Relaxed structures from a DFT study of ZrCp(NMe2)3 adsorbed on bare Rh(111)

They can include metastable forms and reference structures, such as a clean host or a free molecule. Learned potentials proposed many of the starting structures, and made any amorphous part.

A slab (C11H23N3Rh64Zr), relaxed in r2SCAN+rVV10 with the first 32 atoms held:
102
Lattice="10.7142 0 0 -5.3571 9.2788 0 0 0 30" pbc="T T F"
Rh 0 1.546 5
Rh 2.679 1.546 5
Rh 5.357 1.546 5
Rh 8.036 1.546 5
Rh -1.339 3.866 5
Rh 1.339 3.866 5
Rh 4.018 3.866 5
Rh 6.696 3.866 5
Rh -2.679 6.186 5
Rh 0 6.186 5
Rh 2.679 6.186 5
Rh 5.357 6.186 5
Rh -4.018 8.506 5
Rh -1.339 8.506 5
Rh 1.339 8.506 5
Rh 4.018 8.506 5
Rh 1.339 0.773 7.187
Rh 4.018 0.773 7.187
Rh 6.696 0.773 7.187
Rh 9.375 0.773 7.187
Rh 0 3.093 7.187
Rh 2.679 3.093 7.187
Rh 5.357 3.093 7.187
Rh 8.036 3.093 7.187
Rh -1.339 5.413 7.187
Rh 1.339 5.413 7.187
Rh 4.018 5.413 7.187
Rh 6.696 5.413 7.187
Rh -2.679 7.732 7.187
Rh 0 7.732 7.187
Rh 2.679 7.732 7.187
Rh 5.357 7.732 7.187
Rh -0.004 0.015 9.32
Rh 2.674 0.002 9.322
Rh 8.033 0.002 9.324
Rh -1.331 2.347 9.347
Rh 4.006 2.327 9.318
Rh 6.7 2.326 9.32
Rh -2.652 4.641 9.347
Rh 2.645 4.64 9.345
Rh 5.354 4.643 9.322
Rh 1.32 6.939 9.346
Rh -4.01 6.955 9.317
Rh 4.003 6.956 9.318
Rh -0.003 9.273 9.32
Rh 1.323 2.349 9.35
Rh -1.327 6.937 9.35
Rh -0.004 4.643 9.489
Rh -0.005 1.522 11.47
Rh 2.681 1.529 11.46
Rh 5.352 1.547 11.463
Rh 8.021 1.532 11.46
Rh 4.031 3.871 11.458
Rh 6.668 3.874 11.459
Rh -2.716 6.21 11.472
Rh 2.694 6.204 11.463
Rh 5.347 6.208 11.466
Rh -4.04 8.505 11.47
Rh -1.36 8.525 11.463
Rh 1.341 8.522 11.461
Rh 4.025 8.501 11.472
Rh -1.386 3.847 11.752
Rh 1.379 3.839 11.768
Rh -0.011 6.234 11.779
H 7.94 1.66 13.641
H 3.986 3.778 13.556
H 6.727 3.76 13.575
H 1.228 8.525 13.601
H 2.785 1.676 13.677
H -1.21 8.534 13.652
N -1.881 3.581 13.818
N 1.883 3.593 13.828
N 0.004 6.802 13.847
H 3.146 5.299 13.948
H 9.677 1.642 14.008
H 7.568 5.282 13.957
H 2.11 7.045 14.033
H 1.056 1.651 14.062
H -2.096 7.055 14.073
C 1.982 2.194 14.246
C 8.748 2.175 14.211
C 3.156 4.229 14.155
C 7.562 4.212 14.165
Zr -0.003 4.643 14.233
C -1.162 7.591 14.242
C 1.182 7.589 14.206
H 7.299 4.043 15.217
H 3.436 4.058 15.203
H 2.25 2.124 15.31
H 8.489 2.075 15.274
H -1.087 7.89 15.297
H 1.129 7.915 15.254
H 0.126 2.276 16.532
C 0.055 3.353 16.549
H -2.133 3.707 16.63
H 2.178 4.001 16.647
C -1.135 4.108 16.594
C 1.134 4.263 16.601
C -0.801 5.472 16.618
C 0.615 5.567 16.629
H -1.501 6.29 16.678
H 1.196 6.472 16.704

A slab (C11H23N3Rh64Zr), relaxed in r2SCAN+rVV10 with the first 32 atoms held:
102
Lattice="10.7142 0 0 -5.3571 9.2788 0 0 0 30" pbc="T T F"
Rh 0 1.546 5
Rh 2.679 1.546 5
Rh 5.357 1.546 5
Rh 8.036 1.546 5
Rh -1.339 3.866 5
Rh 1.339 3.866 5
Rh 4.018 3.866 5
Rh 6.696 3.866 5
Rh -2.679 6.186 5
Rh 0 6.186 5
Rh 2.679 6.186 5
Rh 5.357 6.186 5
Rh -4.018 8.506 5
Rh -1.339 8.506 5
Rh 1.339 8.506 5
Rh 4.018 8.506 5
Rh 1.339 0.773 7.187
Rh 4.018 0.773 7.187
Rh 6.696 0.773 7.187
Rh 9.375 0.773 7.187
Rh 0 3.093 7.187
Rh 2.679 3.093 7.187
Rh 5.357 3.093 7.187
Rh 8.036 3.093 7.187
Rh -1.339 5.413 7.187
Rh 1.339 5.413 7.187
Rh 4.018 5.413 7.187
Rh 6.696 5.413 7.187
Rh -2.679 7.732 7.187
Rh 0 7.732 7.187
Rh 2.679 7.732 7.187
Rh 5.357 7.732 7.187
Rh -0.001 0.002 9.315
Rh 2.688 0.005 9.324
Rh 1.345 2.325 9.324
Rh 4.03 2.305 9.34
Rh 9.363 2.323 9.32
Rh 2.665 4.647 9.324
Rh 5.352 4.633 9.317
Rh 8.031 4.635 9.326
Rh -4.005 6.957 9.337
Rh -1.333 6.979 9.349
Rh 4.004 6.963 9.313
Rh 2.661 9.274 9.335
Rh 6.669 2.294 9.364
Rh -0.01 4.676 9.355
Rh 1.316 6.974 9.398
Rh 0.008 9.267 9.417
Rh 4.064 8.503 11.439
Rh 2.639 1.546 11.47
Rh -0.009 1.553 11.465
Rh 8.037 1.558 11.463
Rh -1.338 3.83 11.464
Rh 1.325 3.868 11.469
Rh 4.005 3.886 11.461
Rh 6.671 3.855 11.465
Rh -2.726 6.184 11.493
Rh 2.676 6.157 11.473
Rh 5.338 6.18 11.465
Rh -4.03 8.516 11.475
Rh -1.356 8.532 11.563
Rh 5.313 1.546 11.701
Rh -0.067 6.207 11.671
Rh 1.441 8.486 11.791
H -2.539 5.399 13.195
H 2.829 1.176 13.646
H 3.282 2.919 13.67
N -0.624 6.277 13.732
H -2.564 7.178 13.742
H 9.385 0.101 13.844
H 8.061 1.265 13.764
N 4.922 1.566 13.79
H 3.697 7.111 13.796
N 2.104 8.505 13.84
H 5.449 3.606 13.944
C -2.075 6.207 13.875
H -0.586 4.178 13.998
C 3.528 1.921 14.073
H 2.112 6.402 14.127
Zr -0.036 8.544 14.122
C 8.369 0.315 14.21
H 6.795 2.495 14.188
H 0.982 4.946 14.155
C 2.741 7.269 14.319
C 5.736 2.637 14.384
C -0.076 5.077 14.382
H -2.385 5.803 14.846
H 3.327 1.956 15.153
H 8.418 0.431 15.301
H 2.947 7.342 15.395
H 5.586 2.713 15.469
H -0.212 5.109 15.471
H -2.589 8.922 16.17
C -1.535 8.716 16.29
H -1.459 6.503 16.364
C -0.939 7.443 16.388
C 4.851 0.392 16.465
H 4.716 1.456 16.524
C 0.447 7.604 16.559
C 0.715 8.992 16.614
H 1.165 6.806 16.664
H 7.032 0.173 16.785

A slab (C11H23N3Rh64Zr), relaxed in r2SCAN+rVV10 with the first 32 atoms held:
102
Lattice="10.7142 0 0 -5.3571 9.2788 0 0 0 30" pbc="T T F"
Rh 0 1.546 5
Rh 2.679 1.546 5
Rh 5.357 1.546 5
Rh 8.036 1.546 5
Rh -1.339 3.866 5
Rh 1.339 3.866 5
Rh 4.018 3.866 5
Rh 6.696 3.866 5
Rh -2.679 6.186 5
Rh 0 6.186 5
Rh 2.679 6.186 5
Rh 5.357 6.186 5
Rh -4.018 8.506 5
Rh -1.339 8.506 5
Rh 1.339 8.506 5
Rh 4.018 8.506 5
Rh 1.339 0.773 7.187
Rh 4.018 0.773 7.187
Rh 6.696 0.773 7.187
Rh 9.375 0.773 7.187
Rh 0 3.093 7.187
Rh 2.679 3.093 7.187
Rh 5.357 3.093 7.187
Rh 8.036 3.093 7.187
Rh -1.339 5.413 7.187
Rh 1.339 5.413 7.187
Rh 4.018 5.413 7.187
Rh 6.696 5.413 7.187
Rh -2.679 7.732 7.187
Rh 0 7.732 7.187
Rh 2.679 7.732 7.187
Rh 5.357 7.732 7.187
Rh 0.004 0.013 9.331
Rh -1.342 2.323 9.331
Rh 4.013 2.31 9.329
Rh 6.686 2.309 9.323
Rh -2.675 4.647 9.332
Rh -0.002 4.646 9.336
Rh 2.657 4.646 9.338
Rh 5.345 4.639 9.323
Rh -4.017 6.966 9.318
Rh -1.333 6.968 9.343
Rh 4.004 6.96 9.314
Rh 2.658 9.275 9.343
Rh 1.342 2.358 9.375
Rh 1.326 6.97 9.356
Rh -2.66 9.277 9.358
Rh 0.002 9.256 9.405
Rh -0.004 1.565 11.48
Rh 2.668 1.569 11.487
Rh 5.344 1.56 11.481
Rh 8.024 1.563 11.472
Rh -1.373 3.871 11.481
Rh 4.015 3.87 11.475
Rh 6.671 3.863 11.483
Rh -2.711 6.165 11.465
Rh -0.029 6.194 11.546
Rh 2.692 6.186 11.464
Rh 5.346 6.172 11.458
Rh -4.043 8.522 11.465
Rh 4.045 8.519 11.465
Rh 1.297 3.948 11.66
Rh -1.374 8.478 11.668
Rh 1.392 8.504 11.737
H -3.68 7.918 13.636
H 3.976 8.464 13.568
N 1.111 4.423 13.747
H -2.738 6.397 13.696
H 7.984 1.198 13.844
N -1.57 8.182 13.76
N 1.85 8.515 13.821
H 0.33 2.447 13.916
H -0.888 3.738 13.881
H 3.209 4.682 13.876
H 3.23 6.888 13.919
H 2.683 0.683 13.953
H 4.428 0.905 14.028
H 2.671 3.011 14.05
Zr 0.351 6.907 14.066
C -2.786 7.432 14.079
C 3.164 7.958 14.147
H 6.252 1.099 14.177
C 3.619 0.245 14.335
C 0.112 3.474 14.254
C 2.421 4.05 14.302
C 7.201 0.601 14.351
H -2.963 7.373 15.16
H 3.401 8.125 15.205
H 3.561 0.232 15.43
H 7.433 0.602 15.424
H 0.072 3.451 15.351
H 2.464 4.14 15.395
H -1.531 5.309 16.164
C -0.705 5.999 16.266
H 1.062 4.667 16.387
C 0.662 5.661 16.372
C -0.796 7.398 16.446
C 1.406 6.839 16.539
H -1.707 7.965 16.505
C 0.495 7.922 16.588
H 2.476 6.888 16.669
H 0.736 8.962 16.738

A slab (C11H23N3Rh64Zr), relaxed in rev-vdW-DF2 with the first 32 atoms held:
102
Lattice="10.7806 0 0 -5.3903 9.3363 0 0 0 30.186" pbc="T T F"
Rh 0 1.556 5.031
Rh 2.696 1.556 5.031
Rh 5.39 1.556 5.031
Rh 8.086 1.556 5.031
Rh -1.347 3.89 5.031
Rh 1.347 3.89 5.031
Rh 4.043 3.89 5.031
Rh 6.737 3.89 5.031
Rh -2.696 6.224 5.031
Rh 0 6.224 5.031
Rh 2.696 6.224 5.031
Rh 5.39 6.224 5.031
Rh -4.043 8.559 5.031
Rh -1.347 8.559 5.031
Rh 1.347 8.559 5.031
Rh 4.043 8.559 5.031
Rh 1.347 0.778 7.232
Rh 4.043 0.778 7.232
Rh 6.737 0.778 7.232
Rh 9.433 0.778 7.232
Rh 0 3.112 7.232
Rh 2.696 3.112 7.232
Rh 5.39 3.112 7.232
Rh 8.086 3.112 7.232
Rh -1.347 5.447 7.232
Rh 1.347 5.447 7.232
Rh 4.043 5.447 7.232
Rh 6.738 5.447 7.232
Rh -2.696 7.78 7.232
Rh 0 7.78 7.232
Rh 2.696 7.78 7.232
Rh 5.39 7.78 7.232
Rh -0.006 0.015 9.381
Rh 2.689 0.002 9.38
Rh 8.082 0.002 9.383
Rh 4.031 2.341 9.376
Rh 6.739 2.341 9.378
Rh -1.342 2.363 9.41
Rh 1.33 2.365 9.41
Rh -2.67 4.669 9.408
Rh 2.66 4.668 9.409
Rh 5.386 4.673 9.379
Rh -4.036 6.999 9.378
Rh -1.336 6.981 9.409
Rh 1.326 6.983 9.409
Rh 4.027 7 9.38
Rh -0.005 9.331 9.378
Rh -0.006 4.672 9.557
Rh -0.008 1.534 11.542
Rh 2.7 1.539 11.526
Rh 8.069 1.543 11.53
Rh 5.387 1.557 11.536
Rh 4.058 3.894 11.525
Rh 6.71 3.896 11.526
Rh -2.73 6.246 11.542
Rh 2.709 6.243 11.54
Rh 5.38 6.245 11.54
Rh -4.065 8.557 11.541
Rh -1.366 8.579 11.527
Rh 1.349 8.578 11.53
Rh 4.047 8.556 11.548
Rh -1.392 3.871 11.848
Rh 1.389 3.865 11.836
Rh -0.008 6.272 11.857
H 2.769 1.672 13.717
H 3.987 3.798 13.672
H 6.774 3.815 13.655
H -1.255 8.565 13.682
H 7.984 1.691 13.772
H 1.201 8.57 13.752
N -1.897 3.619 13.933
N 1.875 3.6 13.918
N -0.028 6.836 13.944
H 1.024 1.651 14.103
H 3.131 5.319 14.068
H 7.621 5.337 14.075
H -2.144 7.076 14.124
H 9.724 1.67 14.169
H 2.083 7.077 14.179
C 1.962 2.186 14.304
C 3.146 4.239 14.273
C 7.608 4.256 14.268
Zr -0.004 4.67 14.337
C -1.211 7.627 14.299
C 1.145 7.622 14.348
C 8.788 2.214 14.351
H 3.409 4.065 15.333
H 7.325 4.07 15.322
H 2.233 2.076 15.371
H 8.512 2.142 15.422
H 1.066 7.92 15.412
H -1.162 7.963 15.352
H -0.218 2.318 16.663
C -0.094 3.398 16.665
H 2.119 3.636 16.738
C 1.136 4.093 16.698
C -1.131 4.367 16.712
C 0.873 5.478 16.709
C -0.54 5.647 16.73
H -2.194 4.161 16.771
H 1.621 6.264 16.755
H -1.075 6.588 16.804

A slab (C11H23N3Rh64Zr), relaxed in vdW-DF2 with the first 32 atoms held:
102
Lattice="11.1738 0 0 -5.5869 9.6768 0 0 0 31.287" pbc="T T F"
Rh 0 1.612 5.214
Rh 2.794 1.612 5.214
Rh 5.587 1.612 5.214
Rh 8.381 1.612 5.214
Rh -1.396 4.032 5.214
Rh 1.396 4.032 5.214
Rh 4.19 4.032 5.214
Rh 6.983 4.032 5.214
Rh -2.794 6.451 5.214
Rh 0 6.451 5.214
Rh 2.794 6.451 5.214
Rh 5.587 6.451 5.214
Rh -4.19 8.871 5.214
Rh -1.396 8.871 5.214
Rh 1.396 8.871 5.214
Rh 4.19 8.871 5.214
Rh 1.396 0.806 7.495
Rh 4.19 0.806 7.495
Rh 6.983 0.806 7.495
Rh 9.777 0.806 7.495
Rh 0 3.226 7.495
Rh 2.794 3.226 7.495
Rh 5.587 3.226 7.495
Rh 8.381 3.226 7.495
Rh -1.396 5.645 7.495
Rh 1.396 5.645 7.495
Rh 4.19 5.645 7.495
Rh 6.983 5.645 7.495
Rh -2.794 8.064 7.495
Rh 0 8.064 7.495
Rh 2.794 8.064 7.495
Rh 5.587 8.064 7.495
Rh -0.006 0.018 9.721
Rh 2.785 0 9.714
Rh 8.379 0.001 9.719
Rh 4.175 2.428 9.708
Rh 6.991 2.428 9.71
Rh 5.583 4.846 9.713
Rh -4.18 7.253 9.717
Rh 4.172 7.254 9.72
Rh -0.004 9.666 9.711
Rh -1.385 2.457 9.754
Rh 1.374 2.459 9.757
Rh -2.759 4.84 9.751
Rh 2.748 4.839 9.753
Rh -1.381 7.228 9.752
Rh 1.371 7.231 9.752
Rh -0.008 4.846 9.989
Rh 2.804 1.598 11.934
Rh 8.359 1.602 11.938
Rh 4.207 4.029 11.931
Rh 6.956 4.031 11.93
Rh -1.409 8.892 11.934
Rh 1.393 8.891 11.938
Rh -0.008 1.59 11.961
Rh 5.583 1.614 11.951
Rh -2.828 6.473 11.96
Rh 2.807 6.47 11.957
Rh 5.578 6.47 11.961
Rh -4.21 8.869 11.963
Rh 4.192 8.869 11.97
Rh -1.432 4.02 12.385
Rh 1.428 4.011 12.364
Rh -0.008 6.483 12.41
H 4.01 3.989 14.347
H 7.131 4.017 14.327
H 2.771 1.819 14.39
H 8.351 1.841 14.441
H -1.283 8.768 14.362
H 1.219 8.782 14.429
N 1.891 3.764 14.548
N -1.929 3.781 14.567
N -0.027 7.05 14.587
H 1.042 1.809 14.748
H 3.15 5.488 14.708
H 7.989 5.51 14.719
H 10.077 1.823 14.808
H -2.149 7.287 14.785
H 2.089 7.296 14.821
C 3.177 4.421 14.924
C 7.956 4.441 14.922
C 1.976 2.33 14.954
C 9.147 2.356 14.999
Zr -0.013 4.853 14.981
C -1.232 7.846 14.962
C 1.166 7.844 15.002
H 2.214 2.239 16.021
H 3.402 4.273 15.986
H 7.709 4.28 15.978
H -1.184 8.144 16.017
H 8.903 2.294 16.067
H 1.098 8.106 16.066
H -0.222 2.498 17.423
C -0.102 3.57 17.414
C 1.13 4.271 17.446
H 2.107 3.823 17.486
H -2.2 4.327 17.519
C -1.146 4.537 17.457
C 0.859 5.66 17.451
C -0.559 5.824 17.47
H 1.596 6.446 17.501
H -1.092 6.757 17.547
